Relaxed structures from a DFT study of an adlayer of atomic O on Si/Ti-terminated C54-TiSi2(131) (axes a < b < c)

They can include metastable forms and reference structures, such as a clean host or a free molecule. Learned potentials proposed many of the starting structures, and made any amorphous part.

A slab (O9Si48Ti24), relaxed in rev-vdW-DF2 with the first 36 atoms held:
81
Lattice="11.2998 0 0 -0.3276 9.7828 0 0 0 22.5" pbc="T T F"
Ti 2.534 0.134 6.02
Si -0.004 1.211 6
Si 8.731 2.317 6.04
Ti 6.192 3.394 6.02
Si 3.653 4.472 6
Si 1.088 5.578 6.04
Ti 9.849 6.655 6.02
Si 7.311 7.733 6
Si 4.746 8.839 6.04
Si 6.667 0.95 6.576
Si 4.103 2.057 6.615
Ti 1.564 3.134 6.596
Si 10.325 4.211 6.576
Si 7.76 5.317 6.615
Ti 5.221 6.395 6.596
Si 2.682 7.472 6.576
Si 0.117 8.578 6.615
Ti 8.879 9.656 6.596
Si 4.083 0.167 8.302
Si 1.518 1.274 8.342
Ti 10.279 2.351 8.322
Si 7.74 3.428 8.302
Si 5.175 4.535 8.342
Ti 2.636 5.612 8.322
Si 0.098 6.689 8.302
Si 8.832 7.796 8.342
Ti 6.294 8.873 8.322
Si 8.189 1.013 8.918
Ti 5.651 2.09 8.898
Si 3.112 3.168 8.878
Si 0.547 4.274 8.918
Ti 9.308 5.351 8.898
Si 6.769 6.428 8.878
Si 4.204 7.535 8.918
Ti 1.666 8.612 8.898
Si 10.427 9.69 8.878
Si 5.573 0.267 10.639
Si 0.462 2.378 10.562
Si 4.165 5.638 10.595
Si 1.61 6.763 10.599
Ti 10.36 7.84 10.648
Si 7.828 8.918 10.627
Si 9.227 3.506 10.651
Ti 6.68 4.584 10.686
Ti 3.037 1.354 10.765
Si 7.16 2.14 11.134
Si 10.847 5.409 11.135
Si 3.21 8.638 11.14
Ti 2.009 4.315 11.2
Si 8.27 6.504 11.169
Si 0.626 9.759 11.241
Ti 5.73 7.586 11.262
Ti 9.692 1.044 11.355
Si 4.459 3.425 11.694
Si 4.707 1.171 12.776
Si 8.275 4.541 12.812
Si 0.68 7.702 12.761
Ti 7.184 0.297 12.918
Si 1.834 2.416 12.916
Ti 10.807 3.574 12.87
Si 5.755 5.704 12.95
Ti 3.248 6.766 12.909
Si 9.41 8.866 12.981
Si 8.825 2.19 13.542
Si 1.275 5.343 13.474
Ti 9.925 6.376 13.506
Si 7.394 7.47 13.549
Si 4.97 8.592 13.529
Ti 2.207 9.54 13.617
Si 11.226 1.067 13.722
Ti 6.172 3.183 13.719
Si 3.704 4.013 14.18
O 7.451 1.76 14.381
O 2.665 2.74 14.373
O -0.117 5.036 14.358
O 3.554 8.256 14.358
O 2.692 5.344 14.517
O 6.365 8.56 14.527
O 10.164 2.097 14.611
O 1.057 0.3 14.664
O 5.011 3.709 15.116

A slab (O9Si48Ti24), relaxed in rev-vdW-DF2 with the first 36 atoms held:
81
Lattice="11.2998 0 0 -0.3276 9.7828 0 0 0 22.5" pbc="T T F"
Ti 2.534 0.134 6.02
Si -0.004 1.211 6
Si 8.731 2.317 6.04
Ti 6.192 3.394 6.02
Si 3.653 4.472 6
Si 1.088 5.578 6.04
Ti 9.849 6.655 6.02
Si 7.311 7.733 6
Si 4.746 8.839 6.04
Si 6.667 0.95 6.576
Si 4.103 2.057 6.615
Ti 1.564 3.134 6.596
Si 10.325 4.211 6.576
Si 7.76 5.317 6.615
Ti 5.221 6.395 6.596
Si 2.682 7.472 6.576
Si 0.117 8.578 6.615
Ti 8.879 9.656 6.596
Si 4.083 0.167 8.302
Si 1.518 1.274 8.342
Ti 10.279 2.351 8.322
Si 7.74 3.428 8.302
Si 5.175 4.535 8.342
Ti 2.636 5.612 8.322
Si 0.098 6.689 8.302
Si 8.832 7.796 8.342
Ti 6.294 8.873 8.322
Si 8.189 1.013 8.918
Ti 5.651 2.09 8.898
Si 3.112 3.168 8.878
Si 0.547 4.274 8.918
Ti 9.308 5.351 8.898
Si 6.769 6.428 8.878
Si 4.204 7.535 8.918
Ti 1.666 8.612 8.898
Si 10.427 9.69 8.878
Si 5.574 0.25 10.642
Ti 3.029 1.315 10.649
Si 0.519 2.378 10.595
Si 9.259 3.5 10.641
Si 4.179 5.652 10.592
Si 1.605 6.767 10.644
Si 7.813 8.907 10.615
Ti 6.715 4.588 10.658
Ti 10.348 7.822 10.663
Si 7.19 2.141 11.114
Si 10.882 5.386 11.135
Si 3.232 8.638 11.151
Ti 9.723 1.045 11.304
Si 4.622 3.238 11.266
Ti 2.09 4.32 11.251
Si 8.246 6.521 11.314
Ti 5.694 7.588 11.252
Si 0.623 9.754 11.266
Si 4.627 1.186 12.747
Ti 10.869 3.516 12.829
Si 8.357 4.453 12.777
Si 0.661 7.713 12.805
Ti 7.11 0.325 12.88
Si 2.017 2.426 12.939
Ti 3.189 6.768 12.907
Si 5.846 5.725 12.964
Si 9.524 8.913 12.972
Si 8.843 2.15 13.517
Si 1.07 5.367 13.526
Ti 6.154 3.127 13.595
Ti 9.924 6.334 13.592
Ti 2.206 9.595 13.627
Si 3.554 4.252 13.703
Si -0.002 1.06 13.752
Si 5.056 8.405 13.809
O 8.001 8.725 13.822
O 7.425 1.748 14.331
Si 7.311 7.21 14.318
O 3.475 8.264 14.342
O 2.525 5.377 14.527
O 10.198 2.127 14.575
O 4.674 3.528 14.692
O 1.094 0.317 14.751
O 8.654 6.554 14.983
O 5.992 7.843 15.118

A slab (O12Si48Ti24), relaxed in rev-vdW-DF2 with the first 36 atoms held:
84
Lattice="11.2998 0 0 -0.3276 9.7828 0 0 0 22.5" pbc="T T F"
Ti 2.534 0.134 6.02
Si -0.004 1.211 6
Si 8.731 2.317 6.04
Ti 6.192 3.394 6.02
Si 3.653 4.472 6
Si 1.088 5.578 6.04
Ti 9.849 6.655 6.02
Si 7.311 7.733 6
Si 4.746 8.839 6.04
Si 6.667 0.95 6.576
Si 4.103 2.057 6.615
Ti 1.564 3.134 6.596
Si 10.325 4.211 6.576
Si 7.76 5.317 6.615
Ti 5.221 6.395 6.596
Si 2.682 7.472 6.576
Si 0.117 8.578 6.615
Ti 8.879 9.656 6.596
Si 4.083 0.167 8.302
Si 1.518 1.274 8.342
Ti 10.279 2.351 8.322
Si 7.74 3.428 8.302
Si 5.175 4.535 8.342
Ti 2.636 5.612 8.322
Si 0.098 6.689 8.302
Si 8.832 7.796 8.342
Ti 6.294 8.873 8.322
Si 8.189 1.013 8.918
Ti 5.651 2.09 8.898
Si 3.112 3.168 8.878
Si 0.547 4.274 8.918
Ti 9.308 5.351 8.898
Si 6.769 6.428 8.878
Si 4.204 7.535 8.918
Ti 1.666 8.612 8.898
Si 10.427 9.69 8.878
Si 4.179 5.66 10.521
Si 5.573 0.24 10.627
Si 0.478 2.35 10.554
Si 9.263 3.501 10.62
Si 1.605 6.767 10.615
Si 7.813 8.894 10.611
Ti 6.696 4.595 10.679
Ti 10.342 7.824 10.671
Ti 3.048 1.374 10.764
Si 7.183 2.17 11.086
Ti 2.003 4.298 11.175
Si 10.87 5.396 11.157
Si 3.2 8.647 11.159
Ti 9.696 1.049 11.282
Si 8.233 6.516 11.307
Ti 5.664 7.618 11.329
Si 0.637 9.728 11.262
Si 4.426 3.593 11.782
Si 4.803 1.335 12.614
Ti 7.198 0.35 12.834
Ti 10.856 3.49 12.837
Si 8.383 4.449 12.756
Ti 3.238 6.68 12.836
Si 0.679 7.613 12.821
Si 1.894 2.361 12.902
Si 6.09 5.785 13.007
Si 9.59 8.911 12.958
Si 8.894 2.121 13.536
Si 1.367 5.212 13.489
Ti 6.247 3.242 13.674
Ti 9.997 6.197 13.712
Ti 2.298 9.465 13.662
Si 0.01 0.986 13.772
O 8.075 8.771 13.816
Si 4.962 8.407 13.905
O 4.679 0.276 13.996
O 7.466 1.736 14.312
Si 3.774 3.895 14.254
O 2.773 2.594 14.359
O -0.008 4.859 14.378
Si 7.356 7.322 14.368
O 3.423 7.9 14.372
O 2.76 5.202 14.538
O 10.211 2.01 14.619
O 1.189 0.27 14.706
O 8.686 6.639 15.024
O 5.113 3.68 15.144
O 6.038 8.017 15.141

A slab (O12Si48Ti24), relaxed in rev-vdW-DF2 with the first 36 atoms held:
84
Lattice="11.2998 0 0 -0.3276 9.7828 0 0 0 22.5" pbc="T T F"
Ti 2.534 0.134 6.02
Si -0.004 1.211 6
Si 8.731 2.317 6.04
Ti 6.192 3.394 6.02
Si 3.653 4.472 6
Si 1.088 5.578 6.04
Ti 9.849 6.655 6.02
Si 7.311 7.733 6
Si 4.746 8.839 6.04
Si 6.667 0.95 6.576
Si 4.103 2.057 6.615
Ti 1.564 3.134 6.596
Si 10.325 4.211 6.576
Si 7.76 5.317 6.615
Ti 5.221 6.395 6.596
Si 2.682 7.472 6.576
Si 0.117 8.578 6.615
Ti 8.879 9.656 6.596
Si 4.083 0.167 8.302
Si 1.518 1.274 8.342
Ti 10.279 2.351 8.322
Si 7.74 3.428 8.302
Si 5.175 4.535 8.342
Ti 2.636 5.612 8.322
Si 0.098 6.689 8.302
Si 8.832 7.796 8.342
Ti 6.294 8.873 8.322
Si 8.189 1.013 8.918
Ti 5.651 2.09 8.898
Si 3.112 3.168 8.878
Si 0.547 4.274 8.918
Ti 9.308 5.351 8.898
Si 6.769 6.428 8.878
Si 4.204 7.535 8.918
Ti 1.666 8.612 8.898
Si 10.427 9.69 8.878
Si 5.605 0.257 10.642
Si 0.478 2.375 10.585
Si 9.224 3.494 10.643
Ti 6.712 4.604 10.632
Si 4.199 5.628 10.609
Si 1.649 6.741 10.637
Si 7.801 8.919 10.614
Ti 3.048 1.293 10.669
Ti 10.358 7.85 10.677
Si 7.213 2.152 11.115
Si 10.878 5.407 11.145
Ti 9.676 1.048 11.213
Si 4.652 3.206 11.19
Si 3.243 8.659 11.159
Ti 2.132 4.274 11.349
Si 8.276 6.545 11.254
Ti 5.676 7.586 11.262
Si 0.612 9.762 11.295
Si 1.87 2.264 12.739
Si 8.354 4.553 12.727
Si 0.736 7.634 12.768
Ti 7.167 0.373 12.889
Si 4.599 1.235 12.949
Ti 10.707 3.558 12.854
Ti 3.22 6.832 12.865
Si 6.223 5.826 12.964
Si 9.641 8.99 12.97
Ti 6.226 3.144 13.444
Si 3.621 4.067 13.609
Si 1.307 5.247 13.554
Ti 9.998 6.284 13.64
Ti 2.283 9.447 13.652
O 0.576 2.099 13.836
Si 5.141 8.437 13.824
O 8.082 8.764 13.792
Si 9.068 1.978 13.942
O 5.122 4.902 13.948
O 4.372 2.606 14.211
O 7.431 1.804 14.309
Si 11.248 0.592 14.43
O -0.12 4.887 14.356
Si 7.456 7.301 14.409
O 3.577 8.136 14.367
O 2.615 4.995 14.633
O 1.343 0.003 15.029
O 8.8 6.682 15.069
O 6.089 7.887 15.141
O 9.925 1.225 15.212

A slab (O12Si48Ti24), relaxed in rev-vdW-DF2 with the first 36 atoms held:
84
Lattice="11.2998 0 0 -0.3276 9.7828 0 0 0 22.5" pbc="T T F"
Ti 2.534 0.134 6.02
Si -0.004 1.211 6
Si 8.731 2.317 6.04
Ti 6.192 3.394 6.02
Si 3.653 4.472 6
Si 1.088 5.578 6.04
Ti 9.849 6.655 6.02
Si 7.311 7.733 6
Si 4.746 8.839 6.04
Si 6.667 0.95 6.576
Si 4.103 2.057 6.615
Ti 1.564 3.134 6.596
Si 10.325 4.211 6.576
Si 7.76 5.317 6.615
Ti 5.221 6.395 6.596
Si 2.682 7.472 6.576
Si 0.117 8.578 6.615
Ti 8.879 9.656 6.596
Si 4.083 0.167 8.302
Si 1.518 1.274 8.342
Ti 10.279 2.351 8.322
Si 7.74 3.428 8.302
Si 5.175 4.535 8.342
Ti 2.636 5.612 8.322
Si 0.098 6.689 8.302
Si 8.832 7.796 8.342
Ti 6.294 8.873 8.322
Si 8.189 1.013 8.918
Ti 5.651 2.09 8.898
Si 3.112 3.168 8.878
Si 0.547 4.274 8.918
Ti 9.308 5.351 8.898
Si 6.769 6.428 8.878
Si 4.204 7.535 8.918
Ti 1.666 8.612 8.898
Si 10.427 9.69 8.878
Si 5.565 0.26 10.646
Si 0.491 2.377 10.557
Si 9.266 3.496 10.633
Si 4.158 5.639 10.571
Si 1.62 6.777 10.624
Ti 10.362 7.825 10.649
Si 7.819 8.901 10.611
Ti 3.035 1.338 10.721
Ti 6.708 4.611 10.74
Si 7.178 2.142 11.116
Si 3.229 8.645 11.138
Ti 2.041 4.329 11.203
Si 10.887 5.407 11.17
Ti 5.681 7.591 11.205
Ti 9.723 1.034 11.291
Si 8.271 6.531 11.267
Si 0.627 9.745 11.25
Si 4.575 3.289 11.402
Ti 7.165 0.274 12.837
Si 4.711 1.174 12.783
Si 8.409 4.46 12.758
Si 0.679 7.664 12.815
Si 1.942 2.416 12.901
Ti 10.875 3.522 12.871
Si 5.644 5.695 12.919
Ti 3.267 6.784 12.877
Si 9.598 8.896 12.952
Si 8.908 2.09 13.509
Si 1.328 5.345 13.515
Ti 6.271 3.046 13.62
Ti 2.242 9.541 13.585
Si 0.039 1.033 13.755
Ti 10.046 6.252 13.779
O 8.069 8.643 13.78
Si 5.164 8.42 13.879
Si 3.779 4.295 14.102
O 6.856 5.98 14.094
O 2.835 2.926 14.247
O 7.511 1.66 14.328
O 3.57 8.273 14.332
O -0.018 4.863 14.403
O 10.225 2.048 14.598
O 2.651 5.463 14.634
O 1.19 0.343 14.73
Si 7.512 7.351 14.735
O 5.14 3.842 14.906
O 8.948 6.815 15.26
O 6.118 8.076 15.258

A slab (O12Si48Ti24), relaxed in rev-vdW-DF2 with the first 36 atoms held:
84
Lattice="11.2998 0 0 -0.3276 9.7828 0 0 0 22.5" pbc="T T F"
Ti 2.534 0.134 6.02
Si -0.004 1.211 6
Si 8.731 2.317 6.04
Ti 6.192 3.394 6.02
Si 3.653 4.472 6
Si 1.088 5.578 6.04
Ti 9.849 6.655 6.02
Si 7.311 7.733 6
Si 4.746 8.839 6.04
Si 6.667 0.95 6.576
Si 4.103 2.057 6.615
Ti 1.564 3.134 6.596
Si 10.325 4.211 6.576
Si 7.76 5.317 6.615
Ti 5.221 6.395 6.596
Si 2.682 7.472 6.576
Si 0.117 8.578 6.615
Ti 8.879 9.656 6.596
Si 4.083 0.167 8.302
Si 1.518 1.274 8.342
Ti 10.279 2.351 8.322
Si 7.74 3.428 8.302
Si 5.175 4.535 8.342
Ti 2.636 5.612 8.322
Si 0.098 6.689 8.302
Si 8.832 7.796 8.342
Ti 6.294 8.873 8.322
Si 8.189 1.013 8.918
Ti 5.651 2.09 8.898
Si 3.112 3.168 8.878
Si 0.547 4.274 8.918
Ti 9.308 5.351 8.898
Si 6.769 6.428 8.878
Si 4.204 7.535 8.918
Ti 1.666 8.612 8.898
Si 10.427 9.69 8.878
Si 0.481 2.353 10.544
Si 4.179 5.622 10.557
Si 1.639 6.763 10.608
Ti 10.376 7.829 10.644
Si 7.782 8.984 10.63
Si 5.546 0.274 10.659
Si 9.237 3.475 10.659
Ti 6.705 4.614 10.686
Ti 3.035 1.358 10.759
Si 10.884 5.418 11.144
Si 8.2 6.641 11.121
Si 3.227 8.643 11.14
Si 7.135 2.157 11.151
Ti 2.016 4.3 11.192
Ti 5.678 7.582 11.224
Si 0.629 9.745 11.253
Ti 9.705 1.075 11.395
Si 4.497 3.428 11.726
Si 8.425 4.726 12.605
Si 4.702 1.15 12.768
Ti 10.878 3.527 12.827
Si 0.721 7.643 12.796
Ti 7.105 0.293 12.891
Si 1.863 2.37 12.911
Ti 3.299 6.737 12.858
Si 9.567 8.864 12.938
Si 6.045 5.785 12.99
Si 1.368 5.285 13.477
Ti 2.256 9.491 13.605
Ti 6.286 3.139 13.745
Ti 10.075 6.258 13.723
Si 0.002 1.006 13.8
Si 8.874 1.979 13.777
Si 5.144 8.341 13.834
O 8.053 8.648 13.769
O 8.315 3.612 13.934
Si 3.769 3.972 14.142
O 2.724 2.707 14.345
O 3.549 8.19 14.318
O 7.403 1.48 14.424
O 0.005 4.843 14.363
Si 7.419 7.181 14.398
O 2.782 5.305 14.512
O 1.161 0.247 14.707
O 10.207 1.878 14.788
O 5.071 3.621 15.075
O 8.776 6.592 15.077
O 6.08 7.828 15.158

A slab (O15Si48Ti24), relaxed in rev-vdW-DF2 with the first 36 atoms held:
87
Lattice="11.2998 0 0 -0.3276 9.7828 0 0 0 22.5" pbc="T T F"
Ti 2.534 0.134 6.02
Si -0.004 1.211 6
Si 8.731 2.317 6.04
Ti 6.192 3.394 6.02
Si 3.653 4.472 6
Si 1.088 5.578 6.04
Ti 9.849 6.655 6.02
Si 7.311 7.733 6
Si 4.746 8.839 6.04
Si 6.667 0.95 6.576
Si 4.103 2.057 6.615
Ti 1.564 3.134 6.596
Si 10.325 4.211 6.576
Si 7.76 5.317 6.615
Ti 5.221 6.395 6.596
Si 2.682 7.472 6.576
Si 0.117 8.578 6.615
Ti 8.879 9.656 6.596
Si 4.083 0.167 8.302
Si 1.518 1.274 8.342
Ti 10.279 2.351 8.322
Si 7.74 3.428 8.302
Si 5.175 4.535 8.342
Ti 2.636 5.612 8.322
Si 0.098 6.689 8.302
Si 8.832 7.796 8.342
Ti 6.294 8.873 8.322
Si 8.189 1.013 8.918
Ti 5.651 2.09 8.898
Si 3.112 3.168 8.878
Si 0.547 4.274 8.918
Ti 9.308 5.351 8.898
Si 6.769 6.428 8.878
Si 4.204 7.535 8.918
Ti 1.666 8.612 8.898
Si 10.427 9.69 8.878
Si 1.609 6.707 10.547
Si 0.504 2.345 10.565
Si 4.151 5.676 10.631
Ti 10.37 7.811 10.563
Si 7.776 8.983 10.586
Si 5.565 0.271 10.708
Ti 3.064 1.348 10.731
Si 9.313 3.455 10.666
Ti 6.757 4.595 10.696
Si 4.615 3.326 11.112
Si 8.195 6.662 11.089
Si 3.199 8.622 11.129
Si 7.239 2.148 11.191
Ti 2.016 4.302 11.187
Si 10.904 5.438 11.262
Ti 5.688 7.611 11.306
Si 0.633 9.708 11.31
Ti 9.771 0.998 11.439
Si 8.456 4.726 12.619
Si 0.633 7.643 12.675
Ti 7.16 0.259 12.848
Si 4.685 1.555 12.842
Si 1.989 2.414 12.835
Si 9.451 8.711 12.825
Ti 10.895 3.507 12.896
Ti 3.026 6.708 12.852
Si 5.985 5.67 12.952
Ti 2.339 9.416 13.574
Si 0.19 1.019 13.701
O 4.444 5.295 13.747
O 8.03 8.481 13.744
Si 9.064 1.778 13.756
Ti 6.596 3.01 13.79
O 3.423 2.544 13.939
O 8.644 3.475 13.868
Si 1.559 4.975 13.947
O 10.599 7.892 13.903
Si 4.928 8.377 13.873
O 4.64 0.233 14.003
Ti 9.934 6.05 14.114
O 7.575 1.375 14.443
Si 7.238 7.114 14.406
O 3.39 7.864 14.366
O -0.017 4.744 14.53
O 1.249 0.142 14.637
Si 3.988 3.971 14.67
O 10.37 1.699 14.802
O 5.961 7.92 15.124
O 5.418 3.466 15.22
O 8.464 6.407 15.238
O 2.55 4.484 15.263

A slab (O15Si48Ti24), relaxed in rev-vdW-DF2 with the first 36 atoms held:
87
Lattice="11.2998 0 0 -0.3276 9.7828 0 0 0 22.5" pbc="T T F"
Ti 2.534 0.134 6.02
Si -0.004 1.211 6
Si 8.731 2.317 6.04
Ti 6.192 3.394 6.02
Si 3.653 4.472 6
Si 1.088 5.578 6.04
Ti 9.849 6.655 6.02
Si 7.311 7.733 6
Si 4.746 8.839 6.04
Si 6.667 0.95 6.576
Si 4.103 2.057 6.615
Ti 1.564 3.134 6.596
Si 10.325 4.211 6.576
Si 7.76 5.317 6.615
Ti 5.221 6.395 6.596
Si 2.682 7.472 6.576
Si 0.117 8.578 6.615
Ti 8.879 9.656 6.596
Si 4.083 0.167 8.302
Si 1.518 1.274 8.342
Ti 10.279 2.351 8.322
Si 7.74 3.428 8.302
Si 5.175 4.535 8.342
Ti 2.636 5.612 8.322
Si 0.098 6.689 8.302
Si 8.832 7.796 8.342
Ti 6.294 8.873 8.322
Si 8.189 1.013 8.918
Ti 5.651 2.09 8.898
Si 3.112 3.168 8.878
Si 0.547 4.274 8.918
Ti 9.308 5.351 8.898
Si 6.769 6.428 8.878
Si 4.204 7.535 8.918
Ti 1.666 8.612 8.898
Si 10.427 9.69 8.878
Si 0.506 2.362 10.542
Si 9.301 3.471 10.644
Si 4.171 5.661 10.566
Si 1.593 6.736 10.613
Ti 10.371 7.802 10.581
Si 7.788 8.904 10.587
Si 5.571 0.263 10.685
Ti 3.062 1.344 10.727
Ti 6.751 4.585 10.67
Si 4.617 3.34 11.138
Si 3.2 8.641 11.122
Si 7.228 2.154 11.168
Ti 2.029 4.322 11.215
Si 10.884 5.403 11.239
Si 0.634 9.734 11.215
Si 8.257 6.544 11.316
Ti 5.666 7.612 11.324
Ti 9.771 0.976 11.368
Ti 7.122 0.288 12.842
Si 4.652 1.546 12.794
Si 1.976 2.393 12.821
Ti 10.863 3.469 12.842
Si 8.387 4.387 12.777
Ti 3.186 6.683 12.801
Si 0.633 7.741 12.778
Si 9.369 8.78 12.843
Si 5.964 5.67 12.933
Si 8.916 2.006 13.529
Si 0.05 1.062 13.631
Ti 2.303 9.51 13.552
Ti 6.429 3.072 13.73
O 4.397 5.277 13.723
O 10.482 7.897 13.833
O 7.986 8.578 13.81
O 1.248 6.565 13.904
Si 4.911 8.405 13.864
O 4.719 0.284 13.998
O 3.323 2.569 13.985
Si 1.424 4.904 13.97
Ti 9.91 5.974 14.053
O 3.363 7.938 14.316
O 7.515 1.573 14.37
Si 7.21 7.15 14.37
O -0.139 4.581 14.543
O 1.132 0.216 14.566
O 10.227 1.918 14.614
Si 3.904 3.991 14.696
O 8.445 6.393 15.149
O 5.922 7.904 15.119
O 2.48 4.593 15.25
O 5.327 3.521 15.269

A slab (O15Si48Ti24), relaxed in rev-vdW-DF2 with the first 36 atoms held:
87
Lattice="11.2998 0 0 -0.3276 9.7828 0 0 0 22.5" pbc="T T F"
Ti 2.534 0.134 6.02
Si -0.004 1.211 6
Si 8.731 2.317 6.04
Ti 6.192 3.394 6.02
Si 3.653 4.472 6
Si 1.088 5.578 6.04
Ti 9.849 6.655 6.02
Si 7.311 7.733 6
Si 4.746 8.839 6.04
Si 6.667 0.95 6.576
Si 4.103 2.057 6.615
Ti 1.564 3.134 6.596
Si 10.325 4.211 6.576
Si 7.76 5.317 6.615
Ti 5.221 6.395 6.596
Si 2.682 7.472 6.576
Si 0.117 8.578 6.615
Ti 8.879 9.656 6.596
Si 4.083 0.167 8.302
Si 1.518 1.274 8.342
Ti 10.279 2.351 8.322
Si 7.74 3.428 8.302
Si 5.175 4.535 8.342
Ti 2.636 5.612 8.322
Si 0.098 6.689 8.302
Si 8.832 7.796 8.342
Ti 6.294 8.873 8.322
Si 8.189 1.013 8.918
Ti 5.651 2.09 8.898
Si 3.112 3.168 8.878
Si 0.547 4.274 8.918
Ti 9.308 5.351 8.898
Si 6.769 6.428 8.878
Si 4.204 7.535 8.918
Ti 1.666 8.612 8.898
Si 10.427 9.69 8.878
Ti 3.044 1.292 10.634
Si 0.482 2.37 10.632
Ti 6.737 4.598 10.646
Si 4.232 5.627 10.595
Si 1.63 6.73 10.621
Ti 10.354 7.824 10.646
Si 7.799 8.937 10.582
Si 5.513 0.29 10.733
Si 9.227 3.5 10.655
Si 7.208 2.147 11.128
Si 4.676 3.211 11.171
Si 10.891 5.402 11.156
Si 8.239 6.613 11.172
Si 3.21 8.607 11.157
Si 0.56 9.706 11.223
Ti 9.653 1.079 11.307
Ti 2.162 4.29 11.35
Ti 5.667 7.608 11.326
Si 8.401 4.671 12.646
Ti 7.151 0.285 12.815
Si 1.8 2.454 12.767
Ti 10.701 3.586 12.834
Ti 3.179 6.736 12.81
Si 0.711 7.611 12.761
Si 6.221 5.805 12.95
Si 9.636 8.928 12.933
O 2.897 1.176 12.985
Si 4.648 1.411 13.038
Ti 6.376 3.131 13.544
Si 1.301 5.209 13.601
Si 3.675 4.108 13.67
Ti 10.005 6.293 13.657
O 8.079 8.709 13.746
Si 8.906 1.837 13.921
O 0.632 2.073 13.88
Si 5.012 8.293 13.93
O 8.488 3.52 14.004
O 5.159 4.931 13.999
Ti 2.303 9.172 13.974
O 4.681 0.088 14.147
O 4.446 2.677 14.261
Si 11.216 0.593 14.381
O 7.312 1.472 14.364
O -0.144 4.862 14.372
Si 7.438 7.283 14.399
O 3.513 7.674 14.484
O 2.573 4.873 14.7
O 8.775 6.673 15.08
O 0.884 9.668 15.108
O 9.91 1.298 15.156
O 6.096 7.912 15.161

A slab (O15Si48Ti24), relaxed in rev-vdW-DF2 with the first 36 atoms held:
87
Lattice="11.2998 0 0 -0.3276 9.7828 0 0 0 22.5" pbc="T T F"
Ti 2.534 0.134 6.02
Si -0.004 1.211 6
Si 8.731 2.317 6.04
Ti 6.192 3.394 6.02
Si 3.653 4.472 6
Si 1.088 5.578 6.04
Ti 9.849 6.655 6.02
Si 7.311 7.733 6
Si 4.746 8.839 6.04
Si 6.667 0.95 6.576
Si 4.103 2.057 6.615
Ti 1.564 3.134 6.596
Si 10.325 4.211 6.576
Si 7.76 5.317 6.615
Ti 5.221 6.395 6.596
Si 2.682 7.472 6.576
Si 0.117 8.578 6.615
Ti 8.879 9.656 6.596
Si 4.083 0.167 8.302
Si 1.518 1.274 8.342
Ti 10.279 2.351 8.322
Si 7.74 3.428 8.302
Si 5.175 4.535 8.342
Ti 2.636 5.612 8.322
Si 0.098 6.689 8.302
Si 8.832 7.796 8.342
Ti 6.294 8.873 8.322
Si 8.189 1.013 8.918
Ti 5.651 2.09 8.898
Si 3.112 3.168 8.878
Si 0.547 4.274 8.918
Ti 9.308 5.351 8.898
Si 6.769 6.428 8.878
Si 4.204 7.535 8.918
Ti 1.666 8.612 8.898
Si 10.427 9.69 8.878
Ti 3.08 1.335 10.645
Si 0.54 2.378 10.595
Si 9.264 3.462 10.629
Si 4.123 5.666 10.55
Si 1.586 6.755 10.645
Si 7.795 8.894 10.587
Si 5.564 0.247 10.658
Ti 6.702 4.608 10.73
Ti 10.395 7.806 10.683
Si 7.225 2.137 11.134
Si 3.21 8.669 11.119
Si 0.668 9.781 11.146
Si 4.587 3.334 11.178
Si 10.848 5.38 11.182
Ti 2 4.322 11.31
Si 8.276 6.496 11.336
Ti 5.646 7.608 11.266
Ti 9.794 0.992 11.374
Si 4.738 1.38 12.673
Si 9.207 8.737 12.704
Ti 7.109 0.297 12.808
Ti 10.774 3.484 12.815
Si 8.387 4.351 12.752
Ti 3.134 6.807 12.799
Si 2.498 2.477 12.933
Si 5.715 5.69 12.865
Si 0.62 7.889 12.866
Ti 2.356 9.605 13.534
Si 8.998 1.867 13.646
Ti 6.337 2.998 13.648
Si 11.271 0.756 13.658
O 4.244 5.332 13.673
O 7.928 8.598 13.815
Si 1.31 5.021 13.928
Ti 9.976 6.104 13.854
O 1.447 1.596 13.991
Si 4.948 8.417 14.01
O 4.714 0.281 14.053
O 0.683 6.63 14.071
O 6.682 5.955 14.207
O 0.426 9.093 14.171
O 7.498 1.577 14.342
Si 3.688 3.909 14.401
O 11.081 4.479 14.441
O 3.359 7.951 14.367
O 10.194 1.427 14.774
Si 7.372 7.325 14.772
O 5.077 3.376 15.043
O 2.362 4.575 15.167
O 8.829 6.755 15.239
O 6.005 8.12 15.307
